Relaxed structures: BaPt on amorphous HfSiO4

The learned potential PET-MAD made the oxide and the electrode by melting and quenching. DFT then relaxed the atoms toward forces of 0.1 eV/Å.

A periodic stack of oxide and electrode (Ba16Hf19O76Pt15Si19), relaxed in r2SCAN:
145
Lattice="10.5 0 0 0 10.5 0 0 0 26.007" pbc="T T T"
O 8.342 3.832 -0.001
O 9.317 8.502 0.023
O 9.635 0.79 0.099
Hf 6.275 3.242 0.18
O 6.701 1.198 0.423
O 5.664 6.629 0.44
O 6.304 9.108 0.687
O 4.261 0.137 0.762
O 2.031 8.654 0.944
O 4.331 4.472 1.072
Si 5.819 0.073 1.184
Hf 2.391 0.228 1.161
O 9.305 6.307 1.178
O 0.454 3.961 1.426
O 2.342 6.297 1.381
Si 5.882 7.78 1.538
Si 9.54 0.821 1.688
Hf 2.396 3.859 1.745
Hf 9.161 4.272 1.966
O 8.543 10.133 2.168
O 0.484 0.303 2.317
O 2.474 1.89 2.301
O 6.888 4.022 2.252
Hf 8.932 8.176 2.293
O 9.053 2.2 2.379
O 4.55 8.033 2.416
O 7.16 7.462 2.453
O 5.886 0.198 2.808
Hf 2.552 7.638 2.841
O 2.823 9.733 3.178
O 0.489 7.882 3.261
O 4.634 3.304 3.646
Si 5.985 4.217 3.597
O 1.922 4.433 3.63
O 9.333 5.234 3.809
O 5.605 5.785 3.926
Hf 1.539 0.63 4.131
Hf 4.706 10.008 4.241
O 8.84 8.654 4.309
Ba 8.065 0.94 4.53
O 3.259 6.948 4.627
O 0.649 2.281 4.712
Si 10.359 8.35 4.728
O 6.702 3.593 4.971
Si 1.46 3.677 4.965
Si 4.864 6.82 4.963
O 3.275 0.845 5.092
O 5.402 8.347 5.051
O 0.604 9.702 5.222
O 5.726 0.782 5.404
Si 9.673 5.557 5.358
Hf 4.569 2.481 5.502
O 10.402 7.043 5.699
O 2.753 3.445 5.924
O 0.42 4.597 5.862
O 8.413 5.429 6.353
O 5.09 6.127 6.449
Hf 6.526 4.772 6.784
O 5.302 3.275 7.175
Ba 2.435 5.735 7.335
Ba 8.938 6.383 9.582
Ba 7.469 1.986 9.991
Pt 1.653 5.887 10.255
Ba 4.851 5.25 10.783
Ba 4.375 9.446 11.383
Pt 7.414 9.894 11.872
Pt 7.308 7.209 12.109
Pt 7.926 4.455 12.156
Ba 0.541 3.576 12.337
Pt 9.97 6.461 12.43
Pt 2.142 6.747 12.7
Pt 8.286 1.792 12.93
Ba 10.414 9.467 13.02
Pt 4.815 6.973 13.125
Ba 5.671 3.025 13.904
Pt 3.394 0.726 14.077
Pt 3.037 8.699 14.172
Ba 6.349 9.647 14.652
Pt 9.195 3.397 15.033
Ba 7.53 6.083 15.02
Pt 9.011 0.713 15.325
Ba 0.879 6.354 15.415
Pt 9.235 8.541 15.753
Pt 4.309 1.523 16.358
Ba 1.208 2.212 16.553
Ba 2.878 9.451 17.283
Pt 10.379 10.211 17.494
Ba 7.664 1.928 17.774
Si 4.277 2.186 18.522
O 2.701 2.155 19.136
O 5.011 3.576 19.087
O 5.171 1.201 19.631
O 3.725 9.131 19.829
O 7.72 2.963 20.309
O 2.051 7 20.396
Ba 0.152 9.324 20.511
O 4.636 6.728 20.69
Si 3.454 7.824 20.696
Hf 5.75 3.035 20.864
Hf 1.97 2.316 21.004
O 1.873 4.314 21.039
O 0.014 1.877 21.071
Hf 4.632 0.093 21.277
O 6.086 9.201 21.435
O 8.512 10.426 21.358
O 2.362 0.263 21.542
Si 1.542 5.809 21.477
O 10.454 6.024 21.631
Hf 8.662 1.95 21.706
O 3.981 2.252 21.666
O 6.933 5.792 21.684
O 6.435 1.331 21.939
Si 5.384 6.044 21.964
O 8.487 7.954 22.028
O 4.822 4.52 22.092
Si 7.558 9.286 22.078
O 3.236 8.431 22.237
Hf 8.709 5.982 22.55
O 2.343 6.146 22.867
O 8.626 3.844 23.025
O 2.094 2.231 23.332
O 4.926 6.896 23.281
O 4.368 0.213 23.397
Si 3.339 7.276 23.525
O 0.31 9.897 23.503
Hf 2.341 10.339 23.496
Hf 4.12 3.242 23.611
O 7.436 9.69 23.687
O 8.507 1.453 23.816
Hf 6.202 1.216 24.029
Si 8.633 3.047 24.523
O 8.819 6.367 24.466
O 2.622 8.402 24.546
Hf 9.233 10.076 24.617
O 10.346 2.927 24.678
Si 1.366 2.487 24.808
O 5.329 4.652 24.791
O 4.814 2.223 25.198
O 3.356 6.375 25.188
O 1.746 0.898 25.345
O 0.725 6.796 25.367
O 2.36 3.449 25.613
Si 9.655 6.914 25.711
Si 4.606 5.559 25.909
Si 2.128 7.312 25.981

A periodic stack of oxide and electrode (Ba16Hf19O76Pt15Si19), relaxed in r2SCAN:
145
Lattice="10.5 0 0 0 10.5 0 0 0 26.1696" pbc="T T T"
Hf 1.55 8.891 0.003
O 1.467 3.011 0.113
O 3.659 9.446 0.059
Hf 7.151 3.889 0.444
Si 8.626 8.619 0.359
O 5.419 7.385 0.483
O 8.287 10.196 0.596
O 1.264 0.097 0.848
O 3.866 1.231 0.958
Hf 10.252 4.313 0.989
O 2.426 7.557 1.387
O 6.913 1.83 1.502
Hf 1.86 1.788 1.583
O 8.259 7.829 1.718
Si 7.333 0.27 1.767
Hf 4.547 8.483 1.805
O 8.473 4.952 1.873
O 5.971 9.896 1.979
Hf 5.014 2.45 2.15
O 0.231 6.226 2.189
O 5.803 4.289 2.347
O 0.17 2.768 2.404
Si 1.412 7.239 2.618
O 3.093 2.982 2.712
O 8.252 0.268 3.134
Hf 8.806 6.553 3.076
O 0.836 8.729 3.107
O 3.354 9.352 3.285
O 4.653 7.106 3.357
O 1.694 0.878 3.691
O 2.1 6.595 3.938
Si 1.902 9.748 3.876
O 4.98 1.746 3.984
Hf 5.45 5.298 4.088
O 7.176 6.298 4.193
Hf 10.333 2.076 4.263
O 8.701 8.368 4.406
Si 8.586 9.99 4.514
O 8.579 2.739 4.747
Hf 3.27 2.427 4.787
O 9.924 5.647 4.796
O 9.94 0.217 5.058
O 3.539 4.418 5.077
Hf 3.687 7.847 5.112
O 1.194 3.165 5.218
O 6.25 3.972 5.373
O 2.123 9.298 5.406
Hf 1.588 5.316 5.471
Hf 6.853 7.946 5.633
O 7.382 10.041 5.62
O 5.073 9.171 5.727
O 5.249 6.62 5.835
Si 7.547 3.196 5.906
Si 9.284 5.595 6.332
O 2.59 6.714 6.437
O 4.015 1.703 6.48
Hf 5.616 0.471 6.632
O 8.402 6.907 6.728
O 8.438 4.275 6.791
O 7.033 2.002 6.869
Ba 0.341 8.566 7.032
O 0.232 5.564 7.102
Ba 4.724 4.522 7.69
Pt 5.566 10.372 9.095
Ba 8.484 1.116 9.215
Ba 7.26 7.582 9.212
Ba 0.252 5.451 9.817
Pt 0.399 9.206 9.918
Ba 3.355 8.175 10.35
Pt 3.549 4.876 10.379
Ba 2.599 1.552 10.646
Pt 5.848 5.864 11.023
Pt 8.815 8.33 11.419
Pt 9.627 0.286 11.762
Pt 10.371 2.771 11.808
Pt 1.786 4.552 12.207
Ba 7.658 3.718 12.732
Pt 7.36 6.776 13.006
Ba 6.444 9.711 13.059
Ba 0.326 7.413 13.288
Pt 3.124 9.339 13.454
Ba 4.109 6.269 13.624
Pt 10.461 4.284 14.094
Ba 0.795 0.967 14.281
Pt 8.7 5.886 15.205
Pt 6.445 7.3 15.528
Pt 1.809 8.406 15.724
Ba 1.341 5.282 16.527
Pt 4.029 6.742 16.596
Ba 9.001 8.378 17.004
Ba 4.318 9.581 16.972
Ba 6.51 4.844 17.274
O 0.33 4.712 19.027
O 7.345 9.409 19.344
O 8.311 3.966 19.392
O 8.565 6.607 19.362
O 2.824 3.3 19.48
Si 9.363 5.19 19.677
O 5.202 0.639 19.895
O 5.849 3.455 20.031
Si 1.533 4.111 20.071
Si 6.737 0.158 20.216
O 7.672 1.497 20.182
Si 7.388 3.083 20.428
Hf 4.304 2.364 20.62
Hf 7.578 7.893 20.744
O 2.077 5.448 20.793
O 0.743 3.099 21.06
O 9.694 5.252 21.229
O 5.97 7.003 21.399
O 1.776 8.059 21.374
O 6.861 9.873 21.699
O 7.719 3.506 21.937
Si 2.026 6.57 21.947
O 8.956 7.582 22.099
O 3.068 2.725 22.179
O 1.169 0.876 22.354
O 5.437 1.9 22.448
Si 1.466 2.46 22.377
O 4.018 9.773 22.431
Hf 2.09 9.642 22.521
Si 9.642 6.163 22.554
O 3.538 6.493 22.604
Si 5.153 6.474 22.72
O 5.749 4.936 22.991
O 0.73 6.28 22.952
Hf 5.572 0.088 23.175
Si 7.325 4.317 23.285
O 8.543 5.389 23.504
O 0.974 3.25 23.7
O 5.613 7.357 23.993
Hf 4.718 3.106 24.244
O 1.743 8.973 24.238
O 3.789 1.257 24.509
O 6.862 3.285 24.45
O 3.198 4.282 24.682
Si 1.629 4.026 24.982
O 5.793 0.024 25.169
O 7.676 8.065 25.33
Si 6.39 7.086 25.428
O 0.722 5.209 25.602
O 6.825 5.555 25.609
Si 4.319 0.374 25.793
O 8.986 3.353 26.115
O 10.166 8.377 26.165
